Relaxed structures from a DFT study of these cases:
- Ti on Zn's site with added H near the interface of amorphous Al2O3 on amorphous InGaZn4O7
- Ti on Zn's site near the interface of amorphous Al2O3 on amorphous InGaZn4O7

They can include metastable forms and reference structures, such as a clean host or a free molecule. Learned potentials proposed many of the starting structures, and made any amorphous part.

A periodic cell (Al52Ga11In11O155TiZn43), relaxed in r2SCAN:
273
Lattice="11 0 0 0 11 0 0 0 25.5228" pbc="T T T"
Al 3.609 1.346 0.034
Zn 3.546 4.38 0.051
Zn 0.543 1.321 0.235
O 5.495 3.877 0.157
O 8.553 7.752 0.176
Al 10.671 4.566 0.347
Zn 2.225 6.971 0.404
Zn 10.502 7.886 0.447
Zn 5.074 8.628 0.4
Ga 6.626 0.491 0.512
O 6.996 9.722 0.6
In 7.548 5.803 0.676
O 3.19 8.842 0.795
Zn 8.603 2.295 1.427
O 2.98 5.586 1.445
O 5.995 7.196 1.433
O 3.939 1.873 1.686
O 10.4 1.535 1.839
O 6.852 1.361 2.117
O 7.723 3.961 2.056
O 10.839 4.459 2.134
O 0.867 7.594 2.075
In 7.741 8.438 2.151
In 5.666 3.179 2.279
Zn 4.46 6.491 2.391
O 8.658 6.563 2.535
Zn 1.344 5.675 2.598
Zn 2.355 8.891 2.651
Zn 10.694 10.894 2.84
Ga 3.048 0.955 3.045
O 9.534 9.334 3.037
O 1.665 10.684 3.034
Zn 0.326 2.773 3.174
O 4.875 4.855 3.346
Zn 10.526 7.676 3.53
In 8.93 4.796 3.621
O 3.795 7.888 3.623
O 6.967 9.551 3.716
O 4.424 10.943 3.747
Zn 6.356 0.561 3.814
O 2.156 2.436 3.795
O 5.393 2.444 4.44
Zn 5.202 9.01 4.42
O 1.917 5.479 4.471
O 10.183 3.364 4.709
In 3.396 3.866 4.706
Ga 8.674 9.999 4.693
O 10.305 0.155 4.84
Zn 5.759 5.78 4.829
O 1.004 8.422 4.817
O 9.926 6.39 5.035
Zn 2.644 7.272 5.103
Zn 1.121 10.399 5.179
O 7.567 4.994 5.274
O 7.675 0.455 5.363
Zn 4.385 0.714 5.585
O 6.407 7.399 5.593
In 0.332 4.854 5.793
Zn 9.462 1.637 5.889
Ga 8.184 6.856 5.912
O 8.917 8.713 6.04
O 2.543 0.386 6.105
O 4.671 4.705 6.102
In 6.459 3.251 6.156
O 4.972 9.797 6.205
In 10.873 8.074 6.575
O 1.88 3.657 6.68
O 3.356 7.692 6.858
Zn 6.604 10.795 6.87
Zn 1.547 1.73 6.953
O 5.468 1.471 7.084
O 8.234 2.522 7.152
Zn 5.403 8.117 7.209
Zn 3.04 9.688 7.251
O 0.97 9.598 7.418
O 0.566 6.268 7.48
O 10.755 1.551 7.588
O 8.656 6.742 7.785
Zn 4.668 5.139 7.978
O 6.191 3.967 8.223
Zn 2.353 6.855 8.239
O 6.702 9.602 8.395
Zn 4.23 1.244 8.549
Zn 9.713 2.922 8.526
Ga 1.984 3.896 8.539
Zn 7.31 5.484 8.637
O 5.71 6.735 8.589
Zn 0.12 10.888 8.554
Zn 6.989 2.258 8.724
O 2.599 2.199 8.942
Zn 10.244 5.761 8.915
In 8.382 8.56 8.889
O 3.903 10.347 8.912
O 3.135 5.18 9.179
O 0.399 4.089 9.443
O 8.786 4.516 9.438
O 9.577 10.132 9.653
O 5.688 1.397 9.944
O 2.31 7.772 9.887
Zn 5.695 10.256 10.039
O 8.59 2.037 10.065
O 1.217 0.035 10.212
Zn 5.519 7.297 10.381
O 10.406 7.055 10.492
O 7.645 7.329 10.632
In 2.873 9.66 10.619
Ga 8.582 0.347 10.762
In 2.176 1.758 10.991
Ga 8.4 3.651 11.113
Zn 3.489 5.114 11.209
Ga 1.136 7.27 11.151
O 4.768 8.851 11.237
Zn 10.895 10.108 11.309
O 7.168 10.396 11.32
Ga 5.418 2.458 11.395
O 6.596 3.896 11.389
Zn 0.373 4.418 11.391
O 3.737 3.211 11.622
O 3.471 0.322 11.827
Ti 8.963 6.967 11.761
O 9.543 5.011 11.903
O 4.954 6.174 11.937
O 0.668 2.66 12.145
O 1.708 5.753 12.088
O 1.133 8.86 12.065
O 9.728 0.322 12.216
O 9.301 8.511 12.7
Zn 6.407 5.274 12.797
O 8.47 2.635 12.879
Zn 4.704 7.875 12.97
Zn 7.639 9.634 12.986
Ga 10.172 1.914 13.104
O 5.63 1.614 13.15
Al 4.1 0.528 13.43
O 8.015 6.287 13.531
Zn 0.016 8.61 13.694
Zn 9.64 5.239 13.884
O 2.979 7.533 13.866
Zn 4.285 3.252 14.014
Al 1.99 6.056 14.036
Ga 7.109 2.41 14.111
O 6.336 8.344 14.079
Zn 1.547 2.685 14.155
O 2.71 4.413 14.233
O 0.184 6.683 14.204
O 3.166 1.65 14.306
O 6.198 4.074 14.338
O 4.217 9.973 14.34
O 0.198 1.22 14.4
O 10.535 3.713 14.419
O 7.202 10.647 14.606
O 1.229 9.623 14.85
Al 7.556 7.343 14.961
Al 2.848 8.91 14.95
Al 5.776 9.774 15.267
Al 0.359 10.998 15.569
O 7.803 1.893 15.76
O 9.054 7.824 15.804
O 9.704 10.409 15.944
Al 8.126 0.184 15.979
O 4.322 5.687 16
O 1.78 5.99 15.96
Al 0.159 6.72 16.04
O 4.583 3.238 16.133
Al 10.766 3.77 16.139
Al 2.954 4.418 16.14
Al 5.878 4.771 16.054
O 6.793 6.374 16.181
O 1.49 3.235 16.266
O 5.317 0.149 16.556
O 10.085 5.418 16.575
O 3.174 8.397 16.591
O 6.391 8.897 16.688
O 7.383 4.158 16.98
Al 9.716 8.958 16.969
O 0.874 0.537 17.078
Al 4.823 1.78 17.096
O 0.319 8.187 17.067
O 9.833 2.872 17.257
Al 3.507 6.476 17.417
Al 1.611 1.986 17.549
Al 7.943 2.528 17.531
Al 8.551 5.346 17.557
O 7.73 0.024 17.721
Al 6.411 7.449 17.784
Al 1.912 8.64 17.842
O 3.279 1.519 17.937
O 3.047 4.716 17.925
Al 6.079 10.247 17.991
O 6.15 2.331 18.191
O 5.027 6.525 18.422
O 7.78 6.599 18.542
O 2.414 7.181 18.627
O 9.459 9.425 18.663
O 2.216 10.032 18.833
O 1.081 2.934 18.932
O 8.761 1.903 19.104
Al 10.183 3.065 19.12
O 9.165 4.575 19.105
O 5.952 8.803 19.06
Al 8.932 0.141 19.25
O 5.092 0.129 19.337
Al 3.331 0.334 19.26
Al 2.499 4.183 19.496
Al 5.733 3.084 19.716
O 6.45 4.681 20.043
O 3.935 3.094 20.094
O 1.115 5.291 20.068
Al 5.182 5.916 20.08
O 0.716 8.406 20.125
Al 9.987 8.502 20.063
Al 8.167 5.621 20.161
O 10.662 0.251 20.254
Al 2.011 6.953 20.339
Al 1.171 10.139 20.423
O 9.31 6.996 20.463
O 3.555 5.568 20.626
Al 5.027 8.63 20.57
O 7.743 10.787 20.553
O 2.437 0.413 20.79
Al 6.101 0.338 20.898
O 10.514 3.023 20.947
O 3.295 8.326 20.974
O 5.902 2.067 21.145
O 5.851 7.144 21.179
Al 0.554 4.358 21.428
O 9.515 9.184 21.644
Al 10.731 1.422 21.675
O 5.287 9.962 21.666
Al 4.247 2.624 21.845
O 2.176 3.754 22.032
O 8.361 5.542 22.026
O 1.82 6.635 22.141
Al 9.017 7.291 22.196
Al 8.394 10.47 22.232
O 0.938 10.06 22.354
O 9.218 1.117 22.519
Al 3.274 5.325 22.512
Al 2.339 0.31 22.588
O 3.957 1.133 22.758
O 4.707 4.082 22.799
Al 2.962 8.061 22.757
O 1.058 1.609 22.924
O 6.819 0.317 22.974
O 10.773 4.804 22.966
O 7.619 7.941 23.004
O 4.204 6.82 23.149
Al 5.966 7.211 23.09
Al 8.939 4.573 23.347
O 10.429 7.485 23.273
O 7.537 3.37 23.39
Al 10.606 9.302 23.384
Al 5.053 10.544 23.395
O 3.244 9.834 23.488
Al 7.884 1.652 23.551
Al 0.813 6.347 23.67
Al 1.632 3.253 23.773
O 8.95 9.941 23.898
Al 6.024 4.21 24.001
O 2.265 5.077 24.082
O 5.744 8.859 24.108
O 6.53 5.872 24.203
O 1.936 7.849 24.238
Al 7.69 8.881 24.571
O 3.024 2.729 24.732
Al 2.109 9.56 25.023
O 5.035 0.402 25.078
O 0.39 3.145 25.108
O 9.061 4.72 25.125
O 0.287 9.524 25.088
O 7.996 1.464 25.274
O 0.33 6.133 25.428
O 2.163 0.319 25.486

A periodic cell (Al52Ga11In11O155TiZn43, charge +1, net moment 1 μB), relaxed in r2SCAN:
273
Lattice="11 0 0 0 11 0 0 0 25.5228" pbc="T T T"
Al 3.618 1.351 0.037
Zn 3.558 4.385 0.045
Zn 0.552 1.325 0.219
O 5.509 3.887 0.162
O 8.558 7.754 0.186
Al 10.681 4.573 0.35
Zn 2.254 6.958 0.374
Zn 10.516 7.894 0.424
Zn 5.087 8.638 0.396
Ga 6.64 0.502 0.512
O 7.004 9.731 0.602
In 7.558 5.817 0.662
O 3.202 8.837 0.794
Zn 8.611 2.32 1.413
O 2.993 5.591 1.448
O 6.017 7.202 1.443
O 3.95 1.887 1.691
O 10.41 1.559 1.84
O 6.867 1.377 2.118
O 7.742 3.995 2.06
O 10.845 4.474 2.142
O 0.869 7.604 2.079
In 7.745 8.455 2.149
In 5.686 3.198 2.269
Zn 4.466 6.51 2.384
Zn 1.352 5.696 2.584
O 8.714 6.609 2.585
Zn 2.353 8.893 2.631
Zn 10.681 10.909 2.814
Ga 3.05 0.968 3.033
O 9.531 9.358 3.033
O 1.664 10.695 3.03
Zn 0.332 2.788 3.173
O 4.889 4.878 3.342
Zn 10.493 7.668 3.499
In 8.937 4.815 3.634
O 3.799 7.903 3.621
O 6.962 9.568 3.714
Zn 6.343 0.596 3.824
O 2.161 2.439 3.809
O 4.412 10.97 3.776
O 5.433 2.476 4.413
Zn 5.213 9.011 4.421
O 1.929 5.486 4.464
O 10.196 3.388 4.719
In 3.417 3.874 4.675
Ga 8.667 10.012 4.683
O 10.302 0.171 4.832
Zn 5.766 5.785 4.835
O 0.998 8.431 4.809
O 9.943 6.396 5.081
Zn 2.648 7.288 5.092
Zn 1.121 10.403 5.099
O 7.579 5.014 5.293
O 7.67 0.458 5.373
Zn 4.335 0.655 5.622
O 6.403 7.403 5.609
In 0.355 4.863 5.78
Zn 9.453 1.621 5.907
Ga 8.179 6.876 5.932
O 8.919 8.717 6.015
O 2.486 0.33 6.139
O 4.662 4.703 6.096
In 6.454 3.248 6.152
O 4.962 9.78 6.21
In 10.862 8.056 6.547
O 1.845 3.642 6.685
O 3.336 7.677 6.861
Zn 6.59 10.794 6.867
Zn 1.53 1.712 6.973
O 5.431 1.469 7.061
O 8.226 2.523 7.153
Zn 5.384 8.118 7.22
Zn 2.98 9.652 7.288
O 0.55 6.249 7.477
O 0.939 9.489 7.531
O 10.734 1.522 7.601
O 8.66 6.797 7.817
Zn 4.66 5.139 7.974
O 6.19 3.975 8.207
Zn 2.326 6.854 8.246
O 6.686 9.604 8.393
Zn 9.71 2.905 8.541
Ga 1.975 3.884 8.541
Zn 4.221 1.232 8.554
Zn 7.305 5.495 8.65
O 5.706 6.735 8.591
Zn 0.106 10.861 8.567
Zn 6.983 2.275 8.732
O 2.577 2.178 8.921
Zn 10.237 5.758 8.925
O 3.881 10.337 8.915
In 8.333 8.565 8.967
O 3.123 5.172 9.162
O 0.384 4.078 9.434
O 8.777 4.512 9.426
O 9.558 10.12 9.661
O 5.685 1.395 9.936
O 2.329 7.743 9.908
Zn 5.67 10.257 10.046
O 8.576 2.036 10.062
O 1.202 0.027 10.22
Zn 5.486 7.285 10.386
O 10.395 7.054 10.487
O 7.629 7.306 10.643
In 2.857 9.647 10.633
Ga 8.571 0.351 10.771
In 2.167 1.746 10.989
Ga 8.388 3.65 11.115
Zn 3.473 5.109 11.212
Ga 1.125 7.265 11.155
O 4.76 8.848 11.24
Zn 10.885 10.12 11.341
O 7.174 10.357 11.295
Ga 5.404 2.461 11.389
O 6.582 3.902 11.37
Zn 0.366 4.408 11.39
O 3.716 3.201 11.569
O 3.472 0.316 11.818
Ti 8.958 6.958 11.774
O 9.537 5.005 11.897
O 4.939 6.166 11.938
O 0.662 2.655 12.133
O 1.696 5.741 12.076
O 1.124 8.858 12.061
O 9.712 0.336 12.22
O 9.3 8.511 12.689
Zn 6.393 5.269 12.799
O 8.457 2.634 12.864
Zn 4.701 7.869 12.98
Zn 7.627 9.629 12.985
O 5.628 1.612 13.133
Ga 10.167 1.932 13.12
Al 4.105 0.517 13.422
O 8.012 6.281 13.526
Zn 0.01 8.604 13.7
Zn 9.632 5.223 13.888
O 2.968 7.524 13.854
Al 1.98 6.044 14.03
Ga 7.105 2.405 14.108
Zn 4.294 3.241 14.055
O 6.341 8.339 14.076
Zn 1.558 2.668 14.156
O 2.712 4.403 14.22
O 0.166 6.67 14.177
O 3.178 1.64 14.302
O 6.196 4.069 14.336
O 4.218 9.961 14.333
O 0.218 1.196 14.374
O 10.51 3.677 14.409
O 7.196 10.65 14.596
O 1.228 9.609 14.85
Al 2.847 8.896 14.949
Al 7.56 7.34 14.964
Al 5.777 9.772 15.27
Al 0.36 10.989 15.564
O 7.806 1.892 15.749
O 9.075 7.811 15.792
O 1.752 5.975 15.933
O 9.702 10.4 15.931
Al 8.127 0.182 15.972
O 4.316 5.688 15.995
Al 0.133 6.719 16.022
O 4.586 3.238 16.14
Al 10.758 3.755 16.131
Al 2.936 4.431 16.137
Al 5.876 4.769 16.061
O 6.794 6.37 16.179
O 1.486 3.229 16.255
O 10.07 5.402 16.548
O 5.319 0.143 16.554
O 3.178 8.383 16.588
O 6.42 8.897 16.683
O 7.38 4.15 16.983
Al 9.72 8.954 16.968
O 0.869 0.536 17.07
Al 4.824 1.776 17.101
O 0.319 8.175 17.064
O 9.832 2.86 17.256
Al 3.527 6.478 17.426
Al 1.61 1.983 17.544
Al 7.943 2.517 17.533
Al 8.552 5.335 17.555
O 7.736 0.038 17.717
Al 6.424 7.449 17.787
Al 1.913 8.631 17.84
O 3.278 1.517 17.934
O 3.041 4.724 17.917
Al 6.089 10.248 17.99
O 6.151 2.326 18.194
O 5.044 6.516 18.422
O 7.795 6.599 18.536
O 2.428 7.181 18.63
O 9.46 9.427 18.659
O 2.218 10.029 18.826
O 1.083 2.936 18.925
O 8.763 1.907 19.114
Al 10.188 3.063 19.12
O 9.178 4.577 19.102
O 5.954 8.802 19.054
O 5.095 0.127 19.333
Al 8.94 0.144 19.252
Al 3.334 0.329 19.254
Al 2.502 4.183 19.488
Al 5.74 3.088 19.717
O 6.462 4.684 20.048
O 3.94 3.104 20.091
O 1.126 5.29 20.072
Al 5.194 5.918 20.086
O 0.721 8.405 20.122
Al 9.991 8.504 20.061
Al 8.18 5.62 20.16
O 10.667 0.25 20.253
Al 2.019 6.953 20.34
Al 1.178 10.137 20.418
O 9.314 7 20.465
O 3.565 5.575 20.63
Al 5.032 8.636 20.57
O 7.747 10.787 20.553
O 2.443 0.415 20.785
Al 6.104 0.341 20.889
O 10.525 3.023 20.95
O 3.3 8.334 20.975
O 5.902 2.069 21.146
O 5.858 7.152 21.182
Al 0.566 4.356 21.43
O 9.523 9.186 21.647
Al 10.739 1.42 21.675
O 5.293 9.969 21.667
Al 4.248 2.631 21.844
O 2.188 3.754 22.041
O 8.373 5.542 22.029
O 1.827 6.638 22.143
Al 9.023 7.293 22.197
Al 8.398 10.472 22.232
O 0.948 10.059 22.351
O 9.226 1.118 22.52
Al 3.284 5.332 22.512
Al 2.347 0.312 22.58
O 3.961 1.14 22.762
O 4.714 4.086 22.804
Al 2.967 8.069 22.754
O 1.064 1.608 22.934
O 6.828 0.321 22.983
O 10.787 4.803 22.971
O 7.628 7.941 23.01
Al 5.972 7.219 23.089
O 4.209 6.83 23.155
Al 8.953 4.572 23.346
O 10.432 7.488 23.282
O 7.548 3.375 23.396
Al 10.613 9.308 23.377
Al 5.062 10.556 23.394
Al 7.894 1.656 23.55
O 3.251 9.843 23.494
Al 0.818 6.35 23.666
Al 1.639 3.256 23.775
O 8.957 9.944 23.901
Al 6.035 4.215 23.998
O 2.277 5.086 24.089
O 5.754 8.866 24.11
O 6.532 5.878 24.209
O 1.938 7.86 24.236
Al 7.696 8.886 24.569
O 3.027 2.733 24.741
Al 2.118 9.567 25.024
O 5.046 0.41 25.086
O 0.398 3.151 25.115
O 9.071 4.727 25.13
O 0.294 9.539 25.087
O 8.012 1.473 25.276
O 0.343 6.138 25.432
O 2.176 0.319 25.52

A periodic cell (Al52Ga11In11O155TiZn43, charge +2), relaxed in r2SCAN:
273
Lattice="11 0 0 0 11 0 0 0 25.5228" pbc="T T T"
O 2.181 0.324 0.03
Al 3.62 1.36 0.042
Zn 3.567 4.392 0.042
Zn 0.554 1.335 0.202
O 5.522 3.91 0.168
O 8.556 7.757 0.196
Zn 2.287 6.941 0.327
Al 10.682 4.588 0.351
Zn 10.523 7.908 0.41
Zn 5.091 8.655 0.388
Ga 6.649 0.515 0.509
In 7.545 5.829 0.638
O 7.004 9.743 0.602
O 3.206 8.833 0.789
Zn 8.615 2.346 1.4
O 6.024 7.21 1.447
O 2.995 5.602 1.45
O 3.954 1.908 1.697
O 10.416 1.59 1.842
O 6.875 1.394 2.118
O 7.754 4.028 2.064
O 10.842 4.497 2.149
O 0.858 7.625 2.088
In 7.742 8.471 2.144
In 5.7 3.218 2.26
Zn 4.462 6.535 2.375
Zn 1.346 5.732 2.566
O 8.741 6.657 2.641
Zn 2.344 8.904 2.605
Zn 10.666 10.932 2.793
Ga 3.045 0.985 3.023
O 9.521 9.392 3.025
O 1.657 10.711 3.029
Zn 0.332 2.813 3.169
O 4.894 4.905 3.334
Zn 10.466 7.683 3.488
In 8.939 4.84 3.643
O 3.791 7.923 3.618
O 6.947 9.585 3.707
O 4.395 0 3.799
Zn 6.324 0.625 3.826
O 2.16 2.453 3.819
O 5.458 2.513 4.389
Zn 5.213 9.015 4.419
O 1.931 5.498 4.454
In 3.429 3.892 4.637
O 10.202 3.419 4.722
Ga 8.652 10.028 4.667
O 10.288 0.193 4.826
Zn 5.764 5.792 4.837
O 0.977 8.44 4.818
O 9.947 6.394 5.122
Zn 2.638 7.31 5.082
Zn 1.103 10.411 5.056
O 7.578 5.032 5.303
O 7.654 0.465 5.377
O 6.39 7.408 5.62
Zn 4.287 0.611 5.651
In 0.367 4.878 5.769
Zn 9.434 1.608 5.924
Ga 8.166 6.893 5.944
O 8.913 8.72 5.981
In 6.44 3.251 6.148
O 4.641 4.706 6.086
O 2.434 0.294 6.165
O 4.951 9.769 6.209
In 10.838 8.047 6.544
O 1.803 3.637 6.69
O 3.307 7.676 6.862
Zn 6.57 10.796 6.862
O 5.393 1.472 7.041
Zn 1.51 1.705 6.99
O 8.213 2.53 7.151
Zn 5.362 8.126 7.228
Zn 2.921 9.63 7.321
O 0.533 6.237 7.478
O 10.711 1.508 7.61
O 0.9 9.422 7.607
O 8.654 6.847 7.837
Zn 4.643 5.142 7.966
O 6.181 3.989 8.191
Zn 2.3 6.857 8.253
O 6.665 9.606 8.386
Ga 1.956 3.881 8.541
Zn 4.208 1.231 8.557
Zn 9.701 2.897 8.555
O 5.69 6.738 8.591
Zn 0.088 10.85 8.578
Zn 6.972 2.298 8.738
Zn 7.29 5.512 8.664
O 2.552 2.168 8.902
Zn 10.221 5.763 8.935
O 3.855 10.335 8.914
In 8.289 8.577 9.031
O 3.105 5.17 9.145
O 0.361 4.074 9.425
O 8.761 4.515 9.414
O 9.538 10.122 9.66
O 5.678 1.397 9.926
O 2.333 7.729 9.92
Zn 5.643 10.261 10.047
O 8.558 2.041 10.06
O 1.185 0.027 10.225
Zn 5.449 7.279 10.387
O 10.379 7.057 10.483
O 7.607 7.284 10.648
In 2.838 9.643 10.644
Ga 8.556 0.358 10.773
In 2.154 1.743 10.987
Ga 8.372 3.655 11.118
Zn 3.453 5.11 11.217
Ga 1.108 7.268 11.156
O 4.747 8.851 11.238
O 7.178 10.318 11.261
Ga 5.387 2.467 11.383
O 6.563 3.912 11.352
Zn 0.351 4.406 11.39
Zn 10.872 10.136 11.364
O 3.695 3.199 11.518
O 3.47 0.318 11.806
Ti 8.944 6.955 11.783
O 9.525 5.005 11.891
O 4.92 6.165 11.937
O 0.646 2.654 12.117
O 1.679 5.737 12.062
O 1.111 8.862 12.056
O 9.688 0.347 12.222
O 9.29 8.513 12.675
Zn 6.375 5.269 12.799
O 8.44 2.639 12.852
Zn 4.693 7.871 12.986
Zn 7.611 9.633 12.981
O 5.623 1.613 13.113
Ga 10.155 1.948 13.129
Al 4.102 0.515 13.412
O 8.002 6.283 13.52
Zn 10.995 8.604 13.705
O 2.953 7.525 13.842
Zn 9.619 5.22 13.893
Al 1.966 6.044 14.025
Ga 7.095 2.406 14.104
Zn 4.293 3.241 14.085
O 6.337 8.342 14.069
Zn 1.555 2.664 14.158
O 2.705 4.403 14.206
O 0.147 6.667 14.156
O 3.177 1.643 14.287
O 6.187 4.071 14.332
O 4.212 9.959 14.325
O 0.226 1.185 14.35
O 10.489 3.661 14.399
O 7.185 10.661 14.585
O 1.219 9.605 14.844
Al 2.838 8.894 14.945
Al 7.555 7.346 14.965
Al 5.77 9.778 15.269
Al 0.353 10.989 15.556
O 7.803 1.897 15.739
O 9.083 7.809 15.778
O 1.726 5.972 15.913
O 9.693 10.4 15.919
Al 8.12 0.187 15.964
O 4.305 5.694 15.988
Al 0.109 6.725 16.009
O 4.581 3.243 16.144
Al 10.747 3.751 16.124
Al 2.918 4.446 16.133
Al 5.868 4.775 16.065
O 1.477 3.231 16.245
O 6.786 6.375 16.174
O 5.314 0.146 16.55
O 10.053 5.397 16.526
O 3.173 8.381 16.582
O 6.436 8.905 16.675
O 7.372 4.151 16.982
Al 9.716 8.958 16.964
O 0.861 0.541 17.06
Al 4.82 1.779 17.104
O 0.313 8.175 17.059
O 9.824 2.858 17.254
Al 3.533 6.487 17.429
Al 1.603 1.986 17.54
Al 7.936 2.514 17.534
Al 8.548 5.332 17.553
O 7.734 0.056 17.711
Al 6.427 7.456 17.784
Al 1.906 8.634 17.837
O 3.271 1.522 17.93
O 3.031 4.736 17.91
Al 6.09 10.256 17.986
O 6.146 2.33 18.196
O 5.05 6.517 18.418
O 7.799 6.605 18.527
O 2.43 7.189 18.629
O 9.455 9.436 18.655
O 2.211 10.035 18.82
O 1.079 2.944 18.919
O 5.95 8.808 19.046
O 8.758 1.917 19.12
Al 10.185 3.068 19.121
O 9.181 4.585 19.1
Al 3.329 0.332 19.248
O 5.091 0.131 19.326
Al 8.939 0.154 19.252
Al 2.497 4.189 19.479
Al 5.739 3.1 19.717
O 6.464 4.694 20.05
O 3.936 3.118 20.088
O 1.128 5.295 20.073
Al 5.195 5.928 20.087
O 0.717 8.411 20.119
Al 9.987 8.514 20.058
Al 8.182 5.628 20.157
O 10.666 0.257 20.252
Al 2.017 6.96 20.338
Al 1.177 10.143 20.413
O 9.308 7.011 20.463
O 3.566 5.589 20.632
Al 5.029 8.651 20.565
O 7.743 10.795 20.553
O 2.442 0.423 20.781
Al 6.099 0.352 20.877
O 10.529 3.029 20.952
O 3.296 8.349 20.973
O 5.896 2.077 21.145
O 5.855 7.167 21.181
Al 0.568 4.362 21.43
O 9.523 9.195 21.648
Al 10.74 1.425 21.675
O 5.292 9.983 21.665
Al 4.242 2.643 21.841
O 8.377 5.55 22.029
O 2.19 3.763 22.051
O 1.825 6.647 22.143
Al 9.021 7.303 22.195
Al 8.394 10.481 22.231
O 0.95 10.067 22.349
O 9.227 1.124 22.52
Al 3.284 5.347 22.511
Al 2.349 0.321 22.574
Al 2.962 8.086 22.748
O 3.958 1.153 22.767
O 4.712 4.095 22.806
O 1.063 1.613 22.944
O 6.828 0.331 22.993
O 10.792 4.811 22.976
O 7.628 7.947 23.012
Al 5.967 7.235 23.082
O 4.205 6.847 23.158
Al 8.959 4.58 23.343
O 10.427 7.498 23.288
O 7.551 3.385 23.398
Al 10.611 9.32 23.371
Al 5.064 10.575 23.391
Al 7.896 1.665 23.547
O 3.251 9.86 23.5
Al 0.811 6.362 23.659
Al 1.639 3.267 23.778
O 8.957 9.951 23.904
Al 6.037 4.224 23.989
O 2.284 5.104 24.098
O 5.757 8.88 24.109
O 6.525 5.891 24.204
O 1.929 7.878 24.229
Al 7.697 8.894 24.566
O 3.024 2.742 24.752
Al 2.119 9.579 25.023
O 5.049 0.423 25.093
O 0.398 3.165 25.122
O 9.071 4.74 25.132
O 0.294 9.559 25.088
O 8.021 1.487 25.277
O 0.35 6.152 25.436
